Relaxed structures from a DFT study of an O vacancy in amorphous InGaZnO4 (cooled at 270 K/ps)

They can include metastable forms and reference structures, such as a clean host or a free molecule. Learned potentials proposed many of the starting structures, and made any amorphous part.

A periodic cell (Ga24In24O95Zn24), relaxed in r2SCAN:
167
Lattice="13.0094 0 0 0 13.0094 0 0 0 13.0094" pbc="T T T"
O 7.379 2.587 0.116
O 6.842 10.269 0.088
In 0.998 11.981 0.149
O 8.884 7.966 0.247
O 3.07 2.832 0.335
Ga 8.252 11.457 0.384
O 3.276 6.071 0.563
Zn 3.722 8.132 0.6
O 11.901 3.539 0.671
O 12.731 9.929 0.771
In 5.336 5.631 0.856
O 11.989 12.473 1.052
O 8.587 0.071 1.247
O 7.437 5.45 1.16
Zn 10.618 7.355 1.205
O 5.529 7.63 1.424
In 7.303 8.808 1.507
O 4.105 0.789 1.622
In 10.913 10.62 1.722
Ga 10.911 4.172 2.004
O 0.841 6.861 1.959
O 8.722 10.413 2.05
Zn 0.305 8.729 2.136
In 7.314 3.419 2.16
O 5.115 4.043 2.225
O 10.116 5.799 2.198
O 3.443 9.139 2.204
In 2.572 11.041 2.31
In 3.209 2.689 2.366
Zn 2.573 5.95 2.44
O 9.489 3.023 2.506
O 1.145 1.76 2.569
O 11.213 8.626 2.555
In 12.635 0.307 2.813
Zn 7.918 0.277 3.022
O 6.737 1.798 3.235
Zn 8.533 6.103 3.171
Ga 4.763 8.337 3.294
In 5.133 0.442 3.369
O 2.127 4.244 3.391
O 12.187 4.394 3.458
O 6.508 8.913 3.453
O 1.103 9.907 3.519
Zn 0.106 6.206 3.631
O 4.094 6.578 3.626
O 11.337 11.607 3.579
Ga 0.493 3.105 3.657
O 6.56 12.065 3.675
Zn 7.541 10.479 3.821
Zn 5.414 5.063 3.913
O 3.619 11.924 3.948
O 7.367 4.818 3.951
O 11.792 1.76 4.063
Ga 9.992 2.149 4.053
O 3.682 1.776 4.283
O 8.929 7.74 4.266
Ga 10.733 8.223 4.305
O 9.219 0.55 4.428
Zn 2.393 0.347 4.749
O 0.592 12.774 4.673
O 11.682 6.699 4.803
Ga 2.086 8.928 4.78
O 1.438 7.22 4.909
O 3.949 9.058 4.949
Ga 10.104 12.046 4.905
Zn 10.848 5.024 5.179
O 8.858 10.749 5.225
In 12.838 10.904 5.174
O 1.025 2.58 5.396
O 9.774 3.332 5.429
Zn 3.163 6.247 5.427
O 11.715 9.255 5.427
O 4.622 4.569 5.575
In 3.071 3.241 5.655
Zn 8.034 4.209 5.726
In 4.157 11.068 5.843
Zn 12.516 1.002 5.861
Ga 8.205 7.338 5.943
O 6.439 6.952 6.25
O 1.502 10.053 6.158
O 9.164 5.821 6.324
Zn 12.774 7.704 6.328
O 11.311 12.35 6.291
O 6.121 10.368 6.505
O 3.043 12.742 6.494
O 2.061 4.94 6.571
Ga 7.95 10.457 6.79
O 11.7 4.606 6.923
O 6.92 3.484 7.1
In 5.19 8.522 7.134
In 0.488 3.673 7.169
O 4.003 6.83 7.163
O 8.316 8.687 7.242
Zn 10.477 2.976 7.271
In 5.677 5.199 7.314
O 12.297 1.976 7.537
O 11.322 7.712 7.609
O 3.683 10.004 7.633
O 2.742 2.315 7.67
O 1.133 7.828 7.906
Zn 10.277 12.594 7.933
Ga 1.75 9.58 7.995
Ga 2.631 0.478 8.08
In 10.535 5.912 8.084
O 8.692 11.484 8.113
O 9.691 1.443 8.266
In 2.384 6.25 8.334
O 0.013 10.361 8.501
In 7.844 2.377 8.606
O 9.42 4.129 8.719
O 4.293 4.675 8.915
Zn 11.865 8.853 8.942
O 1.285 4.461 9.043
Ga 2.97 3.438 9.102
O 6.914 5.891 9.091
In 7.761 7.983 9.131
O 1.146 0.207 9.184
O 3.877 12.874 9.248
O 6.852 0.648 9.298
Zn 11.525 1.611 9.336
O 5.692 8.371 9.32
Zn 3.994 10.876 9.384
Ga 0.046 11.791 9.615
O 9.366 6.835 9.662
O 11.347 12.653 9.699
O 2.382 9.835 9.804
O 11.843 5.835 9.896
In 7.763 11.785 9.919
Ga 8.398 4.996 9.994
Ga 5.328 0.254 10.237
In 5.223 6.261 10.322
O 3.161 6.723 10.297
O 7.332 3.43 10.373
Ga 0.012 4.576 10.436
O 5.67 11.35 10.389
O 8.043 9.656 10.476
O 12.114 2.981 10.569
O 2.677 2.743 10.72
O 11.157 8.677 10.778
Zn 1.518 1.17 10.932
Ga 2.631 8.415 10.935
Ga 10.746 6.702 11.087
In 6.034 9.385 11.365
O 12.964 11.239 11.407
O 5.177 1.445 11.652
Ga 6.208 3.03 11.747
O 9.227 5.41 11.671
O 6.605 7.128 11.738
Zn 9.527 9.294 11.696
O 8.067 12.629 11.789
O 5.121 4.582 11.919
O 0.949 5.005 11.931
O 4.108 8.911 11.93
In 11.222 12.52 11.941
Zn 12.667 9.247 11.961
O 12.958 0.919 12.083
O 10.235 1.395 12.126
In 2.893 4.435 12.113
O 1.258 8.165 12.086
O 2.59 12.997 12.104
Ga 11.83 2.394 12.333
Ga 8.056 6.374 12.68
O 11.622 6.87 12.701
O 10.007 10.908 12.702
Ga 8.527 1.18 12.778
Ga 3.737 1.159 12.88
Zn 0.529 6.565 12.989

A periodic cell (Ga24In24O95Zn24), relaxed in HSE06:
167
Lattice="13.0094 0 0 0 13.0094 0 0 0 13.0094" pbc="T T T"
O 7.377 2.575 0.105
O 6.848 10.27 0.07
In 1.012 11.958 0.168
O 3.075 2.819 0.348
O 8.859 7.959 0.255
Ga 8.254 11.461 0.378
O 3.289 6.062 0.552
Zn 3.771 8.133 0.587
O 11.869 3.551 0.655
O 12.712 9.922 0.772
In 5.33 5.61 0.859
O 7.415 5.407 1.116
O 12.025 12.469 1.067
O 8.559 0.071 1.238
Zn 10.598 7.346 1.204
O 5.553 7.605 1.412
In 7.291 8.824 1.49
O 4.109 0.795 1.638
In 10.913 10.623 1.722
Ga 10.905 4.171 2.008
O 0.84 6.864 1.954
O 8.72 10.417 2.034
In 7.316 3.419 2.147
Zn 0.295 8.73 2.137
O 5.11 4.038 2.226
O 10.103 5.793 2.206
O 3.481 9.154 2.18
In 2.588 11.027 2.325
In 3.199 2.682 2.375
Zn 2.579 5.957 2.427
O 9.489 3.026 2.517
O 1.142 1.755 2.582
O 11.196 8.629 2.552
In 12.64 0.308 2.825
Zn 7.91 0.295 3.021
O 6.726 1.811 3.218
Zn 8.549 6.099 3.216
Ga 4.762 8.34 3.294
In 5.133 0.456 3.377
O 2.12 4.245 3.364
O 6.503 8.927 3.422
O 12.188 4.382 3.457
O 1.119 9.894 3.52
Zn 0.111 6.195 3.625
O 4.104 6.581 3.62
O 11.334 11.604 3.577
Ga 0.505 3.108 3.662
O 6.553 12.089 3.688
Zn 7.529 10.495 3.81
O 7.367 4.811 3.946
Zn 5.408 5.041 3.915
O 3.627 11.92 3.954
O 11.795 1.752 4.066
Ga 10.001 2.153 4.056
O 3.676 1.777 4.29
O 8.934 7.737 4.296
Ga 10.735 8.222 4.301
O 9.232 0.551 4.407
O 0.589 12.764 4.677
Zn 2.399 0.327 4.761
O 11.69 6.704 4.793
Ga 2.082 8.921 4.795
O 1.45 7.212 4.901
O 3.939 9.068 4.934
Ga 10.1 12.045 4.902
Zn 10.857 5.032 5.198
O 8.838 10.769 5.227
In 12.836 10.896 5.156
O 1.037 2.594 5.401
O 9.782 3.33 5.432
Zn 3.167 6.236 5.421
O 11.709 9.262 5.417
O 4.623 4.554 5.584
In 3.085 3.221 5.684
Zn 8.04 4.203 5.727
In 4.17 11.059 5.84
Zn 12.505 0.997 5.864
Ga 8.216 7.34 5.973
O 1.473 10.039 6.162
O 9.173 5.819 6.329
O 6.455 6.952 6.289
Zn 12.768 7.71 6.33
O 11.296 12.351 6.289
O 6.116 10.356 6.508
O 3.06 12.728 6.504
O 2.076 4.921 6.58
Ga 7.944 10.459 6.794
O 11.707 4.619 6.935
O 6.925 3.494 7.114
In 0.484 3.684 7.159
O 4.01 6.829 7.151
In 5.192 8.516 7.152
Zn 10.473 2.988 7.279
In 5.673 5.198 7.319
O 8.316 8.696 7.258
O 12.297 1.994 7.532
O 11.326 7.705 7.617
O 3.679 9.994 7.614
O 2.77 2.305 7.681
O 1.153 7.816 7.89
Zn 10.264 12.603 7.939
Ga 1.743 9.57 7.996
Ga 2.645 0.472 8.085
In 10.539 5.914 8.095
O 8.675 11.492 8.118
O 9.684 1.456 8.274
In 2.399 6.25 8.322
O 0.015 10.351 8.531
In 7.838 2.378 8.611
O 9.415 4.14 8.718
O 4.284 4.679 8.909
Zn 11.835 8.863 8.947
O 1.282 4.464 9.03
Ga 2.961 3.445 9.102
O 6.901 5.892 9.103
In 7.759 7.984 9.138
O 1.161 0.197 9.188
O 6.85 0.653 9.303
Zn 11.536 1.612 9.335
O 5.707 8.382 9.309
O 3.885 12.872 9.253
Zn 3.999 10.877 9.365
O 9.361 6.84 9.649
Ga 0.051 11.793 9.624
O 11.359 12.656 9.703
O 2.393 9.833 9.788
O 11.833 5.83 9.905
In 7.754 11.786 9.919
Ga 8.388 5 9.986
Ga 5.332 0.253 10.241
In 5.219 6.26 10.323
O 3.181 6.751 10.261
O 7.33 3.429 10.37
Ga 0.016 4.58 10.431
O 5.675 11.35 10.381
O 8.039 9.659 10.473
O 12.107 2.994 10.569
O 2.667 2.755 10.718
O 11.14 8.676 10.785
Zn 1.524 1.162 10.947
Ga 2.637 8.422 10.925
Ga 10.736 6.698 11.089
In 6.036 9.39 11.352
O 12.974 11.254 11.42
O 5.172 1.442 11.655
Ga 6.207 3.029 11.744
O 9.209 5.435 11.656
O 6.597 7.136 11.715
Zn 9.52 9.312 11.7
O 8.064 12.624 11.779
O 5.111 4.573 11.915
O 0.969 5.016 11.912
O 4.116 8.919 11.914
Zn 12.664 9.25 11.959
In 11.248 12.53 11.956
O 12.944 0.934 12.078
O 10.234 1.379 12.137
In 2.889 4.409 12.133
O 1.252 8.165 12.053
O 2.582 12.999 12.136
Ga 11.815 2.402 12.325
Ga 8.031 6.377 12.673
O 11.611 6.875 12.7
O 10.016 10.928 12.705
Ga 8.521 1.17 12.768
Ga 3.745 1.149 12.897
Zn 0.524 6.572 12.973

A periodic cell (Ga24In24O95Zn24), relaxed in r2SCAN:
167
Lattice="13.0094 0 0 0 13.0094 0 0 0 13.0094" pbc="T T T"
O 7.363 2.579 0.113
O 6.843 10.268 0.09
O 8.882 7.965 0.237
In 0.994 11.864 0.183
O 3.064 2.796 0.345
Ga 8.253 11.458 0.376
O 11.862 3.603 0.585
O 3.285 6.068 0.567
Zn 3.735 8.138 0.609
O 12.739 9.923 0.773
In 5.345 5.634 0.852
O 12.021 12.467 1.039
O 8.606 0.07 1.225
O 7.439 5.441 1.155
Zn 10.612 7.361 1.202
O 5.538 7.633 1.428
In 7.31 8.811 1.51
O 4.116 0.772 1.664
In 10.914 10.623 1.723
Ga 10.912 4.173 1.978
O 0.849 6.863 1.958
O 8.736 10.408 2.042
In 7.323 3.418 2.158
O 5.12 4.039 2.222
O 10.118 5.802 2.187
Zn 0.313 8.73 2.151
O 3.463 9.141 2.219
In 2.609 11.045 2.348
In 3.229 2.686 2.38
Zn 2.583 5.954 2.444
O 9.501 3.02 2.491
O 1.158 1.759 2.56
O 11.225 8.624 2.555
In 12.649 0.306 2.804
Zn 7.937 0.284 2.994
O 6.756 1.802 3.249
Zn 8.55 6.097 3.185
Ga 4.779 8.338 3.307
In 5.159 0.445 3.409
O 2.142 4.243 3.388
O 12.203 4.388 3.415
O 6.527 8.906 3.464
O 1.115 9.907 3.525
Ga 0.504 3.105 3.641
Zn 0.104 6.192 3.618
O 4.106 6.581 3.623
O 11.345 11.606 3.579
O 6.58 12.046 3.577
Zn 7.559 10.476 3.829
O 7.376 4.817 3.95
Zn 5.427 5.065 3.909
O 11.803 1.761 4.049
O 3.639 11.931 3.993
Ga 10 2.161 4.053
O 3.696 1.774 4.306
O 8.945 7.741 4.271
Ga 10.749 8.213 4.305
O 9.237 0.551 4.396
O 0.608 12.77 4.659
Zn 2.401 0.356 4.774
O 11.685 6.675 4.799
Ga 2.089 8.921 4.783
O 1.441 7.215 4.901
Ga 10.112 12.058 4.912
O 3.954 9.055 4.962
Zn 10.831 5.021 5.199
O 8.86 10.765 5.237
In 12.842 10.907 5.184
O 1.035 2.591 5.383
O 9.789 3.344 5.422
Zn 3.176 6.256 5.42
O 11.746 9.236 5.421
O 4.615 4.588 5.566
In 3.076 3.253 5.654
Zn 8.043 4.191 5.731
Zn 12.517 0.998 5.831
Ga 8.209 7.344 5.944
In 4.12 11.059 5.883
O 6.44 6.964 6.241
O 1.527 10.067 6.157
O 9.152 5.821 6.333
Zn 12.778 7.679 6.325
O 11.33 12.347 6.291
O 6.116 10.391 6.522
O 3 12.736 6.538
O 2.067 4.954 6.562
Ga 7.952 10.47 6.804
O 11.679 4.583 6.944
O 6.881 3.503 7.08
In 0.488 3.705 7.139
In 5.206 8.529 7.137
O 4.012 6.84 7.159
O 8.305 8.693 7.244
Zn 10.482 2.934 7.342
In 5.673 5.218 7.307
O 12.332 1.973 7.505
O 11.314 7.686 7.593
O 2.728 2.322 7.679
O 3.68 9.987 7.664
O 1.135 7.818 7.889
Zn 10.262 12.66 7.939
O 9.512 1.412 7.998
Ga 1.745 9.566 7.992
Ga 2.591 0.499 8.11
In 10.515 5.894 8.097
O 8.714 11.463 8.139
In 2.4 6.257 8.332
O 0.003 10.342 8.48
In 7.786 2.354 8.563
O 9.403 4.121 8.725
O 4.279 4.689 8.912
Zn 11.831 8.843 8.92
O 1.29 4.475 9.029
Ga 2.961 3.45 9.108
O 6.91 5.888 9.1
In 7.759 7.982 9.134
O 1.055 0.259 9.21
O 6.779 0.632 9.281
Zn 12.133 1.459 9.347
O 5.69 8.365 9.326
O 3.776 12.87 9.325
Zn 3.966 10.864 9.412
Ga 0.044 11.727 9.636
O 9.36 6.838 9.669
O 11.374 12.659 9.676
O 2.338 9.845 9.815
O 11.845 5.854 9.903
In 7.732 11.791 9.905
Ga 8.38 4.966 9.999
Ga 5.281 0.239 10.25
In 5.216 6.258 10.324
O 3.161 6.748 10.289
O 7.303 3.401 10.357
Ga 0.03 4.607 10.429
O 5.637 11.342 10.393
O 12.158 3 10.515
O 8.023 9.657 10.48
O 2.676 2.742 10.721
O 11.138 8.691 10.757
Ga 2.619 8.423 10.946
Zn 1.564 1.165 11.022
Ga 10.731 6.708 11.085
In 6.028 9.379 11.371
O 12.951 11.215 11.419
O 5.157 1.42 11.675
Ga 6.189 3.011 11.744
O 9.219 5.401 11.669
Zn 9.515 9.308 11.687
O 6.584 7.117 11.755
O 8.05 12.627 11.776
O 5.11 4.569 11.919
O 0.971 5.025 11.923
O 4.095 8.931 11.938
In 11.22 12.54 11.936
O 12.914 0.945 12.02
Zn 12.63 9.199 11.972
O 10.218 1.402 12.12
In 2.898 4.413 12.139
O 1.256 8.171 12.103
O 2.572 12.959 12.17
Ga 11.792 2.428 12.271
Ga 8.052 6.371 12.678
O 11.629 6.926 12.688
O 10.014 10.917 12.696
Ga 8.514 1.18 12.759
Ga 3.744 1.117 12.927
Zn 0.533 6.562 12.998

A periodic cell (Ga24In24O95Zn24), relaxed in HSE06:
167
Lattice="13.0094 0 0 0 13.0094 0 0 0 13.0094" pbc="T T T"
O 7.349 2.564 0.103
O 6.847 10.263 0.077
O 8.857 7.958 0.245
In 1.027 11.772 0.215
O 3.068 2.786 0.361
Ga 8.251 11.459 0.373
O 11.804 3.628 0.545
O 3.297 6.055 0.56
Zn 3.792 8.131 0.6
O 12.724 9.91 0.772
In 5.337 5.602 0.857
O 12.098 12.469 1.036
O 7.416 5.388 1.101
O 8.568 0.069 1.222
Zn 10.592 7.352 1.2
O 5.569 7.595 1.419
In 7.3 8.819 1.495
O 4.119 0.777 1.682
In 10.916 10.627 1.719
Ga 10.904 4.174 1.974
O 0.848 6.864 1.953
O 8.734 10.41 2.027
In 7.329 3.418 2.145
O 5.112 4.029 2.228
O 10.102 5.799 2.193
Zn 0.303 8.726 2.159
O 3.51 9.141 2.203
In 3.221 2.681 2.392
Zn 2.591 5.96 2.435
In 2.641 11.017 2.37
O 9.502 3.025 2.503
O 1.162 1.759 2.573
O 11.209 8.629 2.55
In 12.664 0.311 2.81
Zn 7.93 0.301 3.003
O 6.746 1.817 3.234
Zn 8.571 6.093 3.237
Ga 4.785 8.331 3.316
In 5.16 0.463 3.416
O 2.137 4.245 3.369
O 12.207 4.373 3.398
O 6.524 8.92 3.435
O 1.135 9.891 3.527
Ga 0.515 3.106 3.649
Zn 0.108 6.175 3.61
O 4.119 6.578 3.623
O 11.344 11.611 3.562
O 6.575 12.077 3.631
Zn 7.55 10.492 3.815
O 7.378 4.808 3.945
Zn 5.423 5.037 3.915
O 11.813 1.754 4.049
O 3.651 11.924 4
Ga 10.016 2.168 4.058
O 3.692 1.773 4.317
O 8.951 7.739 4.303
Ga 10.752 8.21 4.3
O 9.257 0.555 4.377
O 0.608 12.76 4.66
Zn 2.411 0.333 4.789
O 11.691 6.678 4.786
Ga 2.088 8.913 4.804
O 1.453 7.205 4.894
Ga 10.113 12.058 4.903
O 3.948 9.064 4.952
Zn 10.837 5.031 5.228
O 8.848 10.782 5.237
In 12.843 10.902 5.166
O 1.043 2.603 5.391
O 9.802 3.343 5.429
Zn 3.177 6.238 5.417
O 11.745 9.244 5.404
O 4.614 4.569 5.577
In 3.087 3.232 5.686
Zn 8.053 4.183 5.735
Zn 12.51 0.993 5.838
In 4.149 11.052 5.88
Ga 8.222 7.347 5.977
O 1.497 10.052 6.163
O 9.162 5.82 6.338
O 6.457 6.965 6.282
Zn 12.775 7.685 6.323
O 11.321 12.346 6.283
O 6.116 10.377 6.528
O 3.029 12.722 6.549
O 2.079 4.932 6.574
Ga 7.953 10.473 6.806
O 11.69 4.596 6.962
O 6.884 3.514 7.092
In 0.484 3.709 7.137
O 4.019 6.836 7.149
In 5.207 8.521 7.155
In 5.668 5.217 7.312
O 8.308 8.702 7.263
Zn 10.48 2.941 7.367
O 12.336 1.982 7.515
O 11.313 7.685 7.59
O 3.678 9.979 7.643
O 2.757 2.31 7.693
O 1.155 7.805 7.871
Zn 10.254 12.674 7.947
O 9.486 1.421 7.995
Ga 1.74 9.556 7.993
Ga 2.607 0.49 8.115
In 10.523 5.9 8.11
O 8.697 11.474 8.143
In 2.414 6.255 8.321
O 0.01 10.329 8.512
In 7.769 2.349 8.564
O 9.403 4.139 8.723
O 4.273 4.689 8.909
Zn 11.801 8.853 8.919
O 1.29 4.479 9.021
Ga 2.954 3.455 9.111
O 6.898 5.888 9.111
In 7.756 7.983 9.143
O 1.07 0.25 9.209
O 6.77 0.634 9.29
O 5.703 8.375 9.315
O 3.779 12.863 9.338
Zn 12.171 1.462 9.373
Zn 3.973 10.86 9.391
Ga 0.046 11.73 9.644
O 9.356 6.849 9.655
O 11.385 12.658 9.675
O 2.355 9.835 9.8
O 11.851 5.89 9.906
In 7.722 11.793 9.904
Ga 8.37 4.967 9.989
Ga 5.281 0.232 10.26
In 5.212 6.254 10.326
O 3.181 6.77 10.257
O 7.298 3.397 10.352
Ga 0.029 4.631 10.417
O 5.641 11.338 10.386
O 12.095 3.064 10.475
O 8.017 9.662 10.478
O 2.665 2.75 10.723
O 11.115 8.703 10.759
Ga 2.627 8.425 10.938
Zn 1.569 1.153 11.045
Ga 10.718 6.717 11.082
In 6.03 9.382 11.361
O 12.97 11.234 11.434
O 9.204 5.428 11.65
O 5.143 1.413 11.681
Ga 6.182 3.008 11.739
O 6.58 7.127 11.727
Zn 9.507 9.338 11.69
O 8.03 12.614 11.772
O 12.855 1.012 11.926
O 5.096 4.559 11.914
O 0.986 5.035 11.905
O 4.104 8.934 11.927
Zn 12.62 9.191 11.964
In 11.258 12.563 11.952
O 10.195 1.387 12.126
O 1.25 8.173 12.072
Ga 11.729 2.473 12.218
In 2.888 4.388 12.158
O 2.543 12.963 12.219
Ga 8.027 6.372 12.669
O 11.619 6.949 12.681
O 10.027 10.947 12.704
Ga 8.492 1.164 12.752
Ga 3.744 1.107 12.947
Zn 0.528 6.57 12.983
